Relaxed point defects in SrZrSe3 (Pnma)

Each is one defect in a periodic cell, named by the atoms that it adds and removes. Nearby atoms may have rearranged, and its site needn't be the most stable one. Unless it was free, the lattice is the bulk crystal's, which may come from another functional.

Zr in place of one Se atom (Se35Sr12Zr13, charge +6), relaxed in r2SCAN:
60
Lattice="-9.0463 -3.9846 0 0 -11.954 0 0 3.9846 14.5627" pbc="T T T"
Se -3.052 -10.898 0.116
Se -3.083 -6.906 0.084
Se -3.071 -2.949 0.108
Zr -7.725 -10.9 0.407
Zr -7.687 -14.879 0.574
Zr -7.511 -6.979 0.871
Se -0.19 -8.838 1.545
Se -0.21 -0.931 1.523
Se -0.156 -5.022 1.569
Sr -4.019 -4.973 2.404
Sr -3.587 -0.972 2.412
Sr -3.748 -8.824 2.499
Se -6.567 -2.831 3.102
Se -6.436 -6.969 3.198
Se -1.943 -10.903 4.094
Se -1.96 -6.812 4.096
Se -1.975 -3.003 4.083
Sr -8.72 -5.019 4.573
Sr -8.869 -12.849 4.668
Sr -8.602 -8.831 4.7
Zr -5.814 -2.886 5.449
Se -4.675 -8.911 5.648
Se -4.585 -0.742 5.613
Se -4.593 -5.027 5.666
Zr -2.934 -10.734 6.483
Zr -2.957 -7.041 6.455
Zr -2.667 -2.932 6.555
Se -7.544 -10.872 6.92
Se -7.592 -6.896 7.041
Se -7.741 -2.914 7.031
Se -1.399 -8.876 7.506
Se -1.435 -4.985 7.473
Se -1.443 -0.867 7.472
Zr -6.126 -8.885 8.092
Zr -6.074 -5.086 8.225
Zr -6.084 -0.72 8.221
Se -4.479 -2.885 8.581
Se -4.335 -10.846 8.835
Se -4.343 -6.94 8.819
Sr -0.516 -2.931 9.81
Sr -0.559 -6.886 9.878
Sr -0.661 1.05 10.002
Se -7.121 -8.916 10.429
Se -7.197 -0.95 10.442
Se -7.172 -4.881 10.46
Se -2.634 -8.877 11.34
Se -2.637 -4.888 11.304
Se -2.638 -0.987 11.333
Sr -5.025 -6.913 11.979
Sr -5.064 -2.925 11.993
Sr -5.042 1.064 12.003
Se -8.914 -6.931 12.8
Se -8.885 -10.873 12.882
Se -8.857 -2.949 12.99
Zr -1.515 2.992 13.643
Zr -1.648 -4.937 13.658
Zr -1.567 -0.893 13.659
Se -5.977 -4.99 14.448
Se -6.041 -0.923 14.42
Se -5.964 -8.869 14.543

Zr in place of one Se atom (Se35Sr12Zr13, charge -2), loosely relaxed in r2SCAN:
60
Lattice="-9.0463 -3.9846 0 0 -11.954 0 0 3.9846 14.5627" pbc="T T T"
Se -2.891 -10.975 0.194
Se -2.883 -6.977 0.236
Se -2.894 -3.023 0.196
Zr -7.309 -14.908 0.74
Zr -7.452 -11.189 0.716
Zr -7.345 -7.053 0.777
Se -9.017 -9.061 1.569
Se -9.036 -4.987 1.591
Se -8.991 -13.096 1.842
Sr -3.797 -8.933 2.543
Sr -3.898 -4.949 2.515
Sr -3.338 -1.024 2.48
Se -5.983 -11.034 2.936
Se -6.327 -6.967 3.153
Zr -6.782 -13.418 3.368
Se -2.023 -6.864 4.135
Se -1.919 -10.985 4.211
Se -1.821 -3.119 4.162
Sr -8.37 -9.018 4.626
Sr -8.658 -5.081 4.736
Sr -0.249 -8.849 5.379
Se -4.836 -1.145 5.48
Se -4.896 -4.904 5.603
Se -4.78 -8.992 5.703
Zr -3.228 -11.176 6.505
Zr -3.222 -6.788 6.498
Zr -3.085 -3.039 6.484
Se -7.715 -2.979 6.833
Se -7.686 -10.951 7.036
Se -7.724 -7.018 7.025
Se -1.574 -1.033 7.525
Se -1.577 -5.016 7.556
Se -1.899 -8.982 7.698
Zr -6.152 -8.925 8.028
Zr -6.227 -4.958 8.025
Zr -6.22 -1.086 8.032
Se -4.529 -11.068 8.806
Se -4.512 -6.891 8.842
Se -4.482 -3.017 8.806
Sr -0.69 0.976 9.85
Sr -0.669 -6.972 9.889
Sr -0.654 -3.042 9.872
Se -7.195 -8.984 10.389
Se -7.286 -4.954 10.359
Se -7.264 -1.059 10.36
Se -2.64 -9.001 11.442
Se -2.607 -1.009 11.428
Se -2.547 -5.003 11.55
Sr -5.025 -6.947 11.93
Sr -5.118 0.948 11.888
Sr -4.934 -3.046 11.99
Se -8.76 -6.973 12.923
Se -8.736 -10.995 12.961
Se -8.773 -3.002 12.978
Zr -1.374 3.005 13.731
Zr -1.4 -1.029 13.758
Zr -1.158 -5.007 13.982
Se -5.819 -9 14.158
Se -5.867 -5.001 14.319
Se -5.811 -1.047 14.377

Zr in place of one Se atom (Se35Sr12Zr13, charge -4), loosely relaxed in r2SCAN:
60
Lattice="-9.0463 -3.9846 0 0 -11.954 0 0 3.9846 14.5627" pbc="T T T"
Se -2.866 -10.947 0.205
Se -2.85 -3.042 0.163
Se -2.874 -6.996 0.256
Zr -7.31 -14.789 0.749
Zr -7.426 -11.318 0.71
Zr -7.346 -7.07 0.747
Se -8.998 -9.103 1.556
Se -9.027 -4.983 1.572
Se -9.042 -13.099 1.947
Sr -3.401 -1.051 2.393
Sr -3.778 -8.928 2.509
Sr -3.916 -4.942 2.454
Se -5.922 -11.037 2.901
Se -6.32 -6.956 3.142
Zr -6.832 -13.36 3.402
Se -2.045 -6.831 4.148
Se -1.995 -11.026 4.212
Se -1.833 -3.113 4.168
Sr -8.329 -9.015 4.546
Sr -8.668 -5.066 4.671
Sr -0.329 -8.869 5.36
Se -4.839 -1.165 5.486
Se -4.891 -4.894 5.604
Se -4.772 -8.982 5.709
Zr -3.246 -11.194 6.532
Zr -3.231 -6.763 6.524
Zr -3.091 -3.037 6.505
Se -7.728 -2.978 6.77
Se -7.708 -10.946 6.964
Se -7.743 -7.014 6.974
Se -1.589 -5.012 7.603
Se -1.579 -1.023 7.558
Se -1.912 -8.984 7.721
Zr -6.185 -8.924 7.999
Zr -6.253 -4.95 7.992
Zr -6.231 -1.07 7.977
Se -4.572 -11.06 8.824
Se -4.557 -6.888 8.846
Se -4.522 -3.014 8.809
Sr -0.688 -6.981 9.932
Sr -0.667 -3.041 9.917
Sr -0.72 0.981 9.918
Se -7.314 -4.944 10.325
Se -7.305 -1.059 10.306
Se -7.213 -8.986 10.359
Se -2.61 -1.03 11.443
Se -2.628 -8.997 11.462
Se -2.53 -5.003 11.567
Sr -5.082 0.927 11.95
Sr -4.986 -6.955 11.996
Sr -4.91 -3.053 12.052
Se -8.657 -10.978 12.95
Se -8.701 -6.975 12.927
Se -8.752 -3.005 12.993
Zr -1.351 -1.085 13.792
Zr -1.312 3.077 13.768
Se -5.721 -9.021 14.112
Zr -1.076 -5.01 14.052
Se -5.85 -5.009 14.322
Se -5.828 -1.038 14.371

Zr in place of one Se atom (Se35Sr12Zr13, charge +3, atomic moments summing to 0.5 μB), loosely relaxed in r2SCAN:
60
Lattice="-9.0463 -3.9846 0 0 -11.954 0 0 3.9846 14.5627" pbc="T T T"
Se -3.005 -2.932 0.245
Se -3.245 -10.949 0.299
Se -3.329 -7.282 0.367
Zr -7.501 -14.908 0.782
Zr -7.489 -11.048 0.782
Zr -7.25 -6.821 0.857
Se -0.051 -4.825 1.152
Se -0.081 -1.091 1.441
Se -0.145 -8.984 1.578
Sr -4.07 -12.965 2.681
Sr -4.02 -4.968 2.705
Sr -3.892 -9.014 2.824
Se -6.486 -10.882 3.128
Se -6.461 -3.003 3.147
Se -6.382 -7.022 3.214
Se -1.864 -10.991 4.091
Se -1.873 -6.909 4.074
Se -1.885 -2.99 4.066
Sr -8.484 -12.924 4.705
Sr -8.513 -4.979 4.698
Sr -8.514 -8.948 4.767
Se -4.703 -4.945 5.724
Se -4.701 -0.974 5.736
Se -4.695 -8.935 5.762
Zr -3.005 -10.934 6.407
Zr -2.947 -6.946 6.431
Zr -2.951 -2.946 6.414
Se -7.561 -10.924 7.139
Se -7.552 -6.935 7.129
Se -7.531 -2.958 7.091
Se -1.441 -8.907 7.393
Se -1.441 -4.955 7.438
Se -1.443 -0.973 7.407
Zr -5.986 -4.947 8.042
Zr -6.045 -8.946 8.165
Zr -6.047 -0.945 8.166
Se -4.327 -6.931 8.848
Se -4.308 -2.939 8.85
Se -4.299 -10.943 8.872
Sr -0.523 1.113 9.547
Sr -0.555 -2.985 9.753
Sr -0.533 -6.936 9.882
Se -7.14 -8.911 10.503
Se -7.215 -4.887 10.484
Se -7.161 -1.018 10.52
Se -2.487 -9.008 11.44
Se -2.61 -4.947 11.406
Se -2.054 -0.721 11.525
Sr -4.955 -2.962 11.841
Sr -5.036 -10.901 11.9
Sr -4.932 -7 11.876
Zr -8.47 -4.66 12.847
Se -8.949 -10.983 13.017
Se -0.027 -3.146 13.052
Zr -1.628 -5.068 13.807
Zr -1.712 -8.733 13.873
Se -6.069 -4.989 14.05
Zr -2.032 -1.277 14.054
Se -5.911 -0.939 14.213
Se -6.004 -8.981 14.269

Zr in place of one Se atom (Se35Sr12Zr13, charge +5, atomic moments summing to 0.6 μB), relaxed in r2SCAN:
60
Lattice="-9.0463 -3.9846 0 0 -11.954 0 0 3.9846 14.5627" pbc="T T T"
Se -3.046 -10.896 0.137
Se -3.078 -6.903 0.088
Se -3.061 -2.943 0.115
Zr -7.719 -10.89 0.393
Zr -7.631 -14.875 0.693
Zr -7.504 -6.979 0.853
Se -0.193 -0.945 1.538
Se -0.173 -8.82 1.554
Se -0.147 -5.017 1.554
Sr -4.042 -4.966 2.435
Sr -3.621 -0.976 2.447
Sr -3.693 -8.819 2.518
Se -6.428 -6.999 3.175
Se -6.529 -2.845 3.212
Se -1.952 -3.006 4.039
Se -1.915 -10.91 4.094
Se -1.921 -6.822 4.098
Sr -8.681 -5.007 4.584
Sr -8.838 -12.87 4.708
Sr -8.592 -8.845 4.688
Se -4.663 -0.645 5.544
Se -4.69 -8.905 5.625
Se -4.622 -5.091 5.623
Zr -5.803 -2.882 5.682
Zr -2.962 -10.741 6.475
Zr -2.972 -7.041 6.452
Zr -2.641 -2.966 6.499
Se -7.593 -10.836 6.912
Se -7.637 -6.933 7.008
Se -7.845 -2.947 7.073
Se -1.423 -8.875 7.523
Se -1.444 -4.984 7.494
Se -1.488 -0.895 7.471
Zr -6.117 -8.875 8.089
Zr -6.095 -5.179 8.166
Zr -6.089 -0.607 8.163
Se -4.582 -2.879 8.368
Se -4.309 -10.801 8.846
Se -4.317 -6.967 8.825
Sr -0.504 -2.927 9.794
Sr -0.549 -6.896 9.901
Sr -0.633 1.052 9.969
Se -7.135 -8.909 10.429
Se -7.145 -4.88 10.438
Se -7.167 -0.945 10.421
Se -2.639 -4.875 11.311
Se -2.648 -0.987 11.324
Se -2.62 -8.882 11.364
Sr -5.066 -10.886 11.993
Sr -5.026 -6.91 11.951
Sr -5.087 -2.92 11.979
Se -8.918 -6.928 12.793
Se -8.854 -10.868 12.948
Se -8.86 -2.95 12.982
Zr -1.632 -4.951 13.663
Zr -1.581 -0.894 13.658
Zr -1.488 3.01 13.658
Se -5.967 -4.988 14.422
Se -6.032 -0.919 14.419
Se -5.956 -8.862 14.545

Zr in place of one Se atom (Se35Sr12Zr13, charge -3, atomic moments summing to 0.8 μB), loosely relaxed in r2SCAN:
60
Lattice="-9.0463 -3.9846 0 0 -11.954 0 0 3.9846 14.5627" pbc="T T T"
Se -2.886 -10.951 0.205
Se -2.886 -6.988 0.249
Se -2.882 -3.035 0.193
Zr -7.362 -14.885 0.689
Zr -7.472 -11.233 0.706
Zr -7.355 -7.067 0.761
Se -9.029 -9.078 1.564
Se -0.002 -1.013 1.581
Se -9.017 -13.109 1.884
Sr -3.333 -1.013 2.449
Sr -3.774 -8.918 2.521
Sr -3.909 -4.954 2.487
Se -5.937 -10.996 2.892
Se -6.323 -6.961 3.147
Zr -6.771 -13.362 3.318
Se -2.022 -6.85 4.141
Se -1.942 -11.001 4.22
Se -1.82 -3.111 4.168
Sr -8.348 -9.019 4.591
Sr -8.644 -5.068 4.71
Sr -0.262 -8.864 5.363
Se -4.84 -1.156 5.473
Se -4.886 -4.904 5.612
Se -4.773 -8.987 5.707
Zr -3.231 -11.186 6.516
Zr -3.211 -6.78 6.512
Zr -3.086 -3.034 6.496
Se -7.732 -2.988 6.846
Se -7.687 -10.952 7.014
Se -7.728 -7.012 7.009
Se -1.572 -1.026 7.544
Se -1.575 -5.011 7.578
Se -1.897 -8.986 7.706
Zr -6.16 -8.919 8.016
Zr -6.23 -4.953 8.027
Zr -6.219 -1.088 8.014
Se -4.546 -11.063 8.811
Se -4.52 -6.891 8.847
Se -4.486 -3.016 8.816
Sr -0.682 -6.974 9.902
Sr -0.668 -3.041 9.898
Sr -0.694 0.976 9.884
Se -7.273 -1.06 10.344
Se -7.194 -8.982 10.381
Se -7.284 -4.954 10.361
Se -2.647 -9.004 11.447
Se -2.618 -1.013 11.432
Se -2.545 -5.01 11.549
Sr -5.118 0.936 11.905
Sr -5.013 -6.957 11.977
Sr -4.923 -3.055 12.021
Se -8.722 -10.992 12.932
Se -8.738 -6.967 12.917
Se -8.778 -2.998 12.991
Zr -1.385 -1.058 13.769
Zr -1.381 3.031 13.754
Zr -1.118 -5.001 14.012
Se -5.773 -9.036 14.187
Se -5.865 -5.002 14.322
Se -5.835 -1.047 14.361

Zr in place of one Sr atom (Se36Sr11Zr13, charge +2), loosely relaxed in r2SCAN:
60
Lattice="-9.0463 -3.9846 0 0 -11.954 0 0 3.9846 14.5627" pbc="T T T"
Se -3.15 -10.878 0.225
Se -3.098 -3.012 0.191
Se -3.071 -7.032 0.304
Zr -7.501 -14.908 0.789
Zr -7.504 -10.998 0.802
Zr -7.544 -6.982 1.005
Se -0.151 -4.998 1.55
Se -0.167 -0.982 1.544
Se -0.109 -8.973 1.559
Sr -4.003 -12.966 2.598
Sr -3.85 -4.983 2.648
Sr -3.87 -8.959 2.704
Se -6.383 -10.909 3.114
Se -6.385 -3.048 3.107
Se -6.367 -6.964 3.222
Se -1.869 -10.964 4.113
Se -1.886 -2.978 4.124
Se -1.842 -6.974 4.15
Sr -8.447 -12.949 4.679
Sr -8.5 -8.968 4.745
Sr -8.52 -4.979 4.721
Se -4.67 -8.96 5.745
Se -4.653 -4.986 5.703
Se -4.673 -0.995 5.686
Zr -2.972 -10.929 6.448
Zr -2.957 -6.993 6.485
Zr -2.928 -2.995 6.499
Se -7.559 -10.982 7.15
Se -7.551 -6.946 7.141
Se -7.562 -2.987 7.106
Se -1.431 -0.994 7.448
Se -1.431 -8.963 7.469
Se -1.426 -4.981 7.472
Zr -5.944 -4.942 8.005
Zr -5.942 -1.032 7.997
Zr -6.07 -8.963 8.159
Se -4.336 -10.981 8.856
Se -4.35 -6.952 8.867
Se -4.326 -2.984 8.877
Sr -0.78 0.985 9.797
Sr -0.561 -6.952 9.908
Sr -0.567 -3 9.9
Se -7.109 -8.971 10.504
Se -7.167 -4.898 10.473
Se -7.167 -1.064 10.474
Se -2.647 -8.945 11.423
Se -2.561 -4.961 11.361
Se -2.582 -1.046 11.387
Sr -5.016 -6.869 11.934
Sr -4.978 0.909 11.955
Zr -6.681 -2.976 12.204
Se -8.946 -10.981 13.018
Se -8.909 -6.958 13.003
Se -0.01 1.002 13.021
Zr -1.55 -4.946 13.671
Zr -1.698 -8.828 13.809
Zr -1.698 -1.145 13.768
Se -6.061 -4.819 14.183
Se -6.045 -1.157 14.189
Se -6.002 -8.971 14.304

Zr in place of one Sr atom (Se36Sr11Zr13, charge +1, atomic moments summing to 0.6 μB), loosely relaxed in r2SCAN:
60
Lattice="-9.0463 -3.9846 0 0 -11.954 0 0 3.9846 14.5627" pbc="T T T"
Se -3.163 -10.871 0.235
Se -3.084 -3.019 0.183
Se -3.087 -7.027 0.314
Zr -7.512 -14.89 0.772
Zr -7.507 -11.009 0.784
Zr -7.559 -6.983 0.963
Se -0.136 -8.969 1.573
Se -0.171 -4.997 1.562
Se -0.193 -0.982 1.557
Sr -4.002 -12.967 2.566
Sr -3.845 -4.976 2.626
Sr -3.862 -8.96 2.689
Se -6.373 -10.915 3.112
Se -6.376 -3.044 3.102
Se -6.36 -6.966 3.191
Se -1.864 -10.964 4.127
Se -1.876 -2.977 4.129
Se -1.836 -6.972 4.162
Sr -8.427 -12.95 4.653
Sr -8.484 -8.968 4.712
Sr -8.502 -4.976 4.689
Se -4.658 -8.958 5.744
Se -4.648 -4.981 5.704
Se -4.665 -0.999 5.688
Zr -2.967 -10.935 6.457
Zr -2.952 -6.986 6.494
Zr -2.921 -2.996 6.501
Se -7.562 -10.979 7.136
Se -7.556 -6.949 7.12
Se -7.553 -2.986 7.087
Se -1.435 -8.963 7.486
Se -1.419 -4.98 7.487
Se -1.425 -0.995 7.462
Zr -5.956 -4.95 8.008
Zr -5.951 -1.026 8.001
Zr -6.071 -8.96 8.149
Se -4.338 -10.977 8.862
Se -4.35 -6.954 8.873
Se -4.338 -2.987 8.867
Sr -0.796 0.984 9.837
Sr -0.57 -6.954 9.931
Sr -0.579 -3.002 9.925
Se -7.115 -8.97 10.488
Se -7.175 -4.896 10.463
Se -7.168 -1.067 10.469
Se -2.654 -8.938 11.427
Se -2.577 -4.964 11.371
Se -2.592 -1.054 11.395
Sr -5.028 -6.872 11.955
Sr -4.976 0.908 11.983
Zr -6.658 -2.978 12.233
Se -8.923 -10.972 13.001
Se -8.892 -6.975 12.995
Se -0.007 1 13.02
Zr -1.557 -4.956 13.696
Zr -1.686 -8.805 13.825
Zr -1.68 -1.167 13.785
Se -6.07 -4.834 14.18
Se -6.059 -1.136 14.19
Se -5.991 -8.973 14.293
